Relaxed point defects in YTa7O19 (P-6c2)

Each is one defect in a periodic cell, named by the atoms that it adds and removes. Nearby atoms may have rearranged, and its site needn't be the most stable one. Unless it was free, the lattice is the bulk crystal's, which may come from another functional.

One O vacancy (O113Ta42Y6, charge +1, atomic moments summing to 0.6 μB), loosely relaxed in r2SCAN:
161
Lattice="9.3167 5.379 0 0 10.758 0 0 0 19.904" pbc="T T T"
Ta 3.103 8.967 0.003
O 1.629 3.854 1.122
O 5.169 4.875 1.107
O 2.493 7.412 1.113
O 8.742 7.415 1.124
O 4.75 9.213 1.114
O 8.264 10.237 1.122
O 2.065 10.274 1.114
O 5.615 12.798 1.105
O 7.846 14.602 1.107
O 3.125 5.471 2.621
O 0.074 10.684 2.632
O 6.118 10.722 2.623
O 7.079 5.777 3.049
O 4.936 7.153 3.018
O 0.594 8.245 3.012
O 3.771 11.454 3.013
O 1.357 1.924 3.073
O 3.882 3.242 3.055
Ta 1.994 3.812 3.093
Ta 5.089 5.202 3.094
O 0.759 5.578 3.076
Ta 8.514 7.122 3.095
Ta 2.122 7.181 3.083
O 7.199 8.618 3.077
Ta 5.126 9.011 3.087
Ta 8.122 10.568 3.1
Ta 2.06 10.718 3.085
O 7.654 12.49 3.052
Ta 5.389 12.567 3.093
Ta 8.168 14.507 3.092
O 3.095 8.961 3.23
O 6.212 3.588 3.331
O 2.454 6.958 4.936
O 5.163 9.409 4.938
O 1.701 10.532 4.937
O 1.925 3.993 4.978
O 4.766 5.165 4.967
O 8.712 7.094 4.977
O 7.997 10.428 4.983
O 5.566 12.299 4.968
O 8.305 14.808 4.965
O 3.108 8.965 6.613
O 6.21 14.342 6.619
Ta 2.254 7.176 6.847
O 9.314 8.967 6.772
O 1.576 1.784 6.912
O 3.864 3.107 6.893
Ta 1.984 3.723 6.88
Ta 5.1 5.243 6.855
O 6.981 5.841 6.881
O 0.777 5.858 6.913
O 4.654 7.176 6.895
Ta 8.444 7.183 6.881
O 0.78 8.515 6.898
O 6.955 8.48 6.916
Ta 5.09 9.122 6.852
Ta 1.985 10.608 6.851
Ta 8.217 10.631 6.887
O 3.88 11.202 6.9
Ta 5.337 12.552 6.853
O 7.792 12.557 6.886
Ta 8.2 14.493 6.852
O 3.104 5.371 7.308
O 9.311 5.385 7.313
O 6.22 10.76 7.31
O 5.152 4.869 8.832
O 2.532 7.41 8.828
O 4.74 9.244 8.828
O 2.048 10.245 8.83
O 5.638 12.787 8.832
O 7.846 14.625 8.832
O 1.655 3.856 8.863
O 8.72 7.397 8.864
O 8.257 10.272 8.865
Ta 6.211 3.586 9.948
Ta 3.104 8.965 9.946
Ta 0 3.586 9.961
Y 3.106 5.379 9.974
Y 9.315 5.378 9.974
Y 6.209 10.761 9.976
O 0.586 2.038 11.064
O 4.574 3.857 11.055
O 1.048 4.869 11.064
O 7.265 4.864 11.056
O 3.685 7.415 11.057
O 1.469 9.234 11.055
O 7.679 9.229 11.063
O 4.158 10.243 11.055
O 6.791 12.794 11.057
O 0 0.001 12.546
O 3.105 5.38 12.546
O 6.211 10.759 12.545
O 2.332 3.128 13.003
Ta 4.222 3.724 13.046
Ta 7.33 5.231 13.048
O 5.448 5.849 12.993
O 1.538 7.172 12.999
Ta 3.972 7.171 13.046
O 7.751 7.172 13.001
O 5.438 8.507 13.001
Ta 1.117 9.103 13.045
Ta 4.224 10.61 13.047
O 2.342 11.227 12.997
O 8.552 11.226 13
Ta 7.078 12.549 13.048
O 4.644 12.551 12.995
O 8.544 13.885 12.997
Ta 0.867 1.791 13.052
Ta 1.119 5.231 13.053
Ta 7.327 9.103 13.051
O 0 3.588 13.267
O 6.211 3.588 13.26
O 3.105 8.967 13.259
O 0.623 1.551 14.932
O 4.14 4.06 14.927
O 1.451 5.147 14.933
O 7.661 5.144 14.927
O 3.73 6.936 14.929
O 1.035 9.433 14.928
O 7.242 9.438 14.932
O 4.55 10.526 14.929
O 6.832 12.312 14.928
O 0 3.588 16.603
O 6.211 3.589 16.601
O 3.105 8.968 16.605
Ta 0.866 1.791 16.807
Ta 4.22 3.723 16.801
Ta 1.12 5.232 16.806
Ta 7.329 5.234 16.8
Ta 3.971 7.171 16.803
Ta 1.116 9.104 16.802
Ta 7.327 9.105 16.807
Ta 4.225 10.61 16.802
Ta 7.08 12.55 16.803
O 2.331 3.129 16.859
O 5.448 5.852 16.859
O 1.54 7.173 16.864
O 7.75 7.174 16.86
O 5.435 8.51 16.861
O 2.341 11.226 16.865
O 8.552 11.225 16.861
O 4.642 12.551 16.86
O 8.545 13.884 16.857
O 0 -0.001 17.314
O 3.107 5.382 17.316
O 6.209 10.76 17.315
O 0.578 2.03 18.801
O 4.57 3.859 18.796
O 1.057 4.867 18.804
O 7.267 4.871 18.796
O 3.689 7.415 18.806
O 1.465 9.236 18.806
O 7.675 9.238 18.802
O 4.157 10.248 18.807
O 6.796 12.789 18.796
Ta 6.21 3.587 19.89
Y 3.114 5.39 19.864
Ta 9.315 8.966 19.9
Y 0.003 10.745 19.862
Y 6.198 10.76 19.868
